Relaxed surfaces of TeSe (R3)

Miller indices refer to the conventional cell with roughly a = 11.8 Å, c = 4.5 Å. A slab's termination, or an adsorbate's site, needn't be the most stable one. Unless it was free, the lattice is the bulk crystal's, which may come from another functional.

A (10-11) slab (12 Se and 12 Te atoms), relaxed in r2SCAN+rVV10 with the first 10 atoms held:
24
Lattice="6.9014 0 0 -2.9257 6.2506 0 0 0 29.57" pbc="T T F"
Te 3.742 1.668 11.945
Se 1.305 0.682 12.354
Te 2.389 5.25 13.006
Se 0.065 4.258 13.441
Se 3.829 3.233 13.976
Te 5.776 0.952 15.594
Te 2.692 0.018 16.177
Se 4.23 5.282 16.587
Te 1.339 3.599 17.238
Se -0.985 2.607 17.674
Te 0.955 4.264 7.109
Te 4.697 3.274 7.686
Se 2.253 2.246 7.944
Te 6.329 0.627 8.744
Se 1.061 5.83 9.113
Se -2.126 4.833 9.701
Te -0.062 2.639 11.418
Se 2.774 1.605 18.191
Te 1.908 5.649 19.934
Te -1.199 4.65 20.475
Se 3.257 3.631 20.783
Te 0.404 1.983 21.7
Se 4.97 0.97 21.973
Se -1.208 6.138 22.518

A (10-11) slab (24 Se and 24 Te atoms), relaxed in r2SCAN+rVV10 with the first 22 atoms held:
48
Lattice="6.9014 0 0 -1.05 12.5012 0 0 0 31.189" pbc="T T F"
Te 6.365 3.564 12.981
Te 2.389 9.815 12.981
Te 3.901 0.503 13.564
Te -0.075 6.754 13.564
Se 4.04 3.129 13.973
Se 0.065 9.38 13.973
Te 0.816 0.21 14.625
Te 3.742 6.461 14.625
Se 0.903 2.736 15.06
Se 3.829 8.987 15.06
Se 1.305 6.012 15.594
Se 4.23 12.263 15.594
Te 5.315 5.215 17.213
Te 1.339 11.466 17.213
Te 2.851 2.154 17.796
Te 5.776 8.405 17.796
Se 2.99 4.78 18.206
Se 5.916 11.03 18.206
Te 6.668 1.861 18.857
Te 2.692 8.112 18.857
Se -0.147 4.387 19.293
Se 2.779 10.638 19.293
Se 3.772 1.856 7.699
Te 1.219 1.898 8.513
Te 3.42 8.188 8.76
Te 1.057 5.112 9.244
Te 3.835 11.427 9.381
Se 5.019 1.693 9.641
Se 1.048 7.791 9.58
Te 4.812 4.815 10.336
Te 0.742 10.992 10.383
Se 4.842 7.415 10.726
Se 1.69 1.041 10.821
Se 2.386 4.46 11.313
Se 5.202 10.632 11.367
Se 4.253 1.435 19.819
Se 0.26 7.68 19.826
Te 4.327 6.842 21.51
Te 1.393 0.404 21.559
Te 1.849 3.789 22.068
Te 4.807 9.965 22.06
Se 1.933 6.383 22.386
Se 5.949 0.124 22.508
Te 5.612 3.495 23.291
Te 2.363 9.747 23.38
Se 5.68 6.026 23.578
Se 1.808 12.189 23.595
Se 3.177 3.169 24.135

A (01-12) slab (15 Se and 15 Te atoms), relaxed in r2SCAN+rVV10 with the first 10 atoms held:
30
Lattice="6.9014 0 0 0 11.6466 0 0 0 25.5514" pbc="T T F"
Se 5.28 9.416 11.024
Se 0.903 0.735 11.607
Te 6.826 5.022 11.673
Te 2.389 8.085 12.242
Te 3.742 4.363 12.555
Se 0.065 7.319 13.009
Se 1.305 3.593 13.295
Se 3.829 6.558 13.879
Te 2.851 10.845 13.944
Te 5.315 2.262 14.514
Te 0.997 5.003 7.07
Te 3.441 8 7.609
Te 4.736 4.326 7.981
Se 1.073 7.29 8.225
Se 2.325 3.529 8.655
Se 4.783 6.565 9.237
Te 3.906 10.9 9.438
Te 6.396 2.204 9.999
Te 0.798 10.182 10.268
Se 4.035 1.493 10.737
Te 6.661 10.187 14.84
Se 2.963 1.502 15.214
Se 4.246 9.377 15.539
Se 6.693 0.748 16.12
Te 5.787 5.135 16.314
Te 1.405 8.138 16.986
Te 2.679 4.299 17.276
Se 5.923 7.385 17.584
Se 0.225 3.662 17.894
Se 2.692 6.519 18.512

A (0001) slab (21 Se and 21 Te atoms), relaxed in r2SCAN+rVV10 with the first 18 atoms held:
42
Lattice="11.6466 0 0 5.8233 10.0862 0 0 0 24.8551" pbc="T T F"
Te 12.448 4.575 10.238
Te 9.385 7.105 10.238
Te 13.107 8.493 10.238
Se 10.151 5.012 11.508
Se 13.877 6.285 11.508
Se 10.912 8.875 11.508
Te 9.385 0.38 11.793
Te 1.46 1.769 11.793
Te 6.625 7.937 11.793
Se 10.912 2.151 13.063
Se 15.974 8.374 13.063
Se 8.054 9.647 13.063
Te 6.625 1.213 13.347
Te 3.561 3.742 13.347
Te 7.284 5.131 13.347
Se 4.328 1.65 14.617
Se 8.054 2.923 14.617
Se 5.088 5.513 14.617
Te 9.429 0.352 7.042
Te 1.414 1.744 7.042
Te 6.627 7.99 7.042
Se 10.829 2.136 8.225
Se 16.029 8.311 8.225
Se 8.082 9.726 8.225
Te 6.551 1.222 8.676
Te 3.606 3.802 8.676
Te 7.312 5.062 8.676
Se 4.315 1.672 9.924
Se 8.041 2.901 9.924
Se 5.113 5.513 9.924
Te 12.369 4.574 14.992
Te 9.423 7.173 14.992
Te 13.147 8.425 14.992
Se 10.135 5.038 16.222
Se 13.862 6.258 16.222
Se 10.942 8.876 16.222
Te 9.364 0.475 16.653
Te 1.553 1.739 16.653
Te 6.553 7.872 16.653
Se 10.965 2.123 17.822
Se 15.972 8.435 17.822
Se 8.003 9.615 17.822

A (12-32) slab (18 Se and 18 Te atoms), relaxed in r2SCAN+rVV10 with the first 16 atoms held:
36
Lattice="7.4078 0 0 -1.9564 12.3917 0 0 0 27.6701" pbc="T T F"
Te 3.416 0.514 10.938
Te 3.903 10.732 11.108
Se 4.783 1.927 12.585
Se 3.023 9.007 12.79
Se 5.375 12.166 12.799
Te 5.164 7.432 12.927
Te 0.052 10.674 12.878
Te 0.199 5.259 13.097
Se -0.878 8.846 14.574
Se 6.727 3.534 14.779
Se 1.671 6.693 14.788
Te 1.46 1.959 14.915
Te 3.756 5.201 14.867
Te 1.947 12.177 15.085
Se 2.826 3.373 16.562
Se 1.067 10.453 16.768
Te 5.662 9.42 7.199
Se 4.875 7.575 8.741
Se -0.186 10.74 8.712
Te 1.881 9.229 8.792
Te -0.384 6.045 8.897
Te 2.162 3.807 9.14
Se 1.033 7.499 10.471
Se 1.199 2.025 10.675
Se 3.567 5.169 10.783
Te 5.68 3.697 10.898
Se 5.376 1.229 16.723
Te 3.231 8.917 16.982
Te -1.893 12.169 17.04
Te 5.737 6.778 17.171
Se 4.465 10.402 18.615
Se 4.854 4.959 18.771
Se -0.236 8.114 18.857
Te 6.86 3.408 18.954
Te 1.839 6.627 19.042
Se 0.872 4.763 20.541

A (3-1-21) slab (15 Se and 15 Te atoms), relaxed in r2SCAN+rVV10 with the first 12 atoms held:
30
Lattice="6.9014 0 0 -1.8757 8.9635 0 0 0 28.7965" pbc="T T F"
Se 4.948 0.361 12.715
Se -0.065 8.169 12.728
Te 4.512 7.089 12.813
Se 1.621 5.298 13.033
Te 3.001 3.136 13.065
Te -0.816 4.235 13.137
Se 2.861 2.659 15.679
Se 5.998 3.815 15.666
Te 0.536 1.579 15.764
Te 4.051 6.59 16.016
Se 2.671 8.751 15.984
Te 0.234 7.688 16.089
Te -1.053 5.319 7.229
Se 4.552 7.475 7.245
Te 2.099 6.582 7.309
Se 5.785 4.688 9.692
Te 3.429 3.62 9.813
Se 2.039 5.885 9.76
Se 0.586 1.764 9.971
Te 5.027 0.767 10.184
Te 0.036 8.567 10.187
Se 3.917 6.137 18.591
Se 0.22 7.338 18.6
Te 1.602 5.085 18.846
Se 5.601 3.255 18.891
Te 0.055 1.061 19.041
Te 3.137 2.248 19.022
Se 3.145 1.834 21.546
Se -0.116 0.563 21.585
Te 2.548 8.63 21.689

A (21-31) slab (15 Se and 15 Te atoms), relaxed in r2SCAN+rVV10 with the first 14 atoms held:
30
Lattice="6.9014 0 0 1.8757 8.9635 0 0 0 30.1644" pbc="T T F"
Te 5.776 3.492 12.04
Se 2.779 6.167 12.305
Te 5.315 0.405 13.033
Te 2.692 3.734 13.114
Se 2.99 0.49 14.113
Se 7.156 3.797 14.18
Te 4.726 6.945 14.991
Se 6.754 0.657 15.257
Te 4.265 3.858 15.984
Te 1.642 7.188 16.066
Se 1.94 3.943 17.064
Se 6.106 7.25 17.132
Te 1.801 1.435 17.943
Se 5.704 4.11 18.208
Te 2.434 2.661 7.214
Se 6.984 2.597 8.141
Te 6.857 0.131 9.01
Se 3.768 2.744 9.361
Te 3.747 0.28 10.119
Te 1.413 5.87 10.153
Se 5.941 5.984 11.018
Se 1.321 0.366 11.168
Te 3.291 7.332 19.008
Te 5.594 1.76 19.198
Se 7.788 7.368 19.992
Se 3.143 1.869 20.056
Te 7.709 4.942 20.815
Se 4.622 7.538 21.23
Te 4.532 5.141 22.077
Se 2.098 5.178 22.966

A (02-21) slab (15 Se and 15 Te atoms), relaxed in r2SCAN+rVV10 with the first 16 atoms held:
30
Lattice="7.4078 0 0 -1.7475 7.1988 0 0 0 31.8061" pbc="T T F"
Se 2.428 0.668 11.783
Te -0.199 5.508 12.271
Se 6.329 2.237 12.647
Te 3.652 7.007 13.213
Te 2.244 4.151 13.977
Se 5.737 6.107 14.405
Se 4.385 3.157 15.206
Te 3.504 0.797 15.694
Se 0.878 4.725 16.07
Te -0.052 2.297 16.637
Te 4.201 6.639 17.401
Se 2.033 1.397 17.829
Se -1.067 5.645 18.63
Te 5.461 3.286 19.118
Se 4.582 0.014 19.494
Te 1.905 4.785 20.06
Te 4.06 6.523 7.153
Se 6.085 5.417 8.219
Te 5.2 3.069 8.759
Se 2.579 6.999 9.147
Te 1.702 4.545 9.746
Te 0.335 1.659 10.583
Se 3.846 3.635 10.85
Te 0.568 1.899 20.843
Se 4.01 3.924 21.196
Se 2.682 0.917 22.048
Te 0.122 5.782 22.743
Se 6.583 2.445 22.937
Te 5.706 0.154 23.592
Se -1.383 6.45 24.729
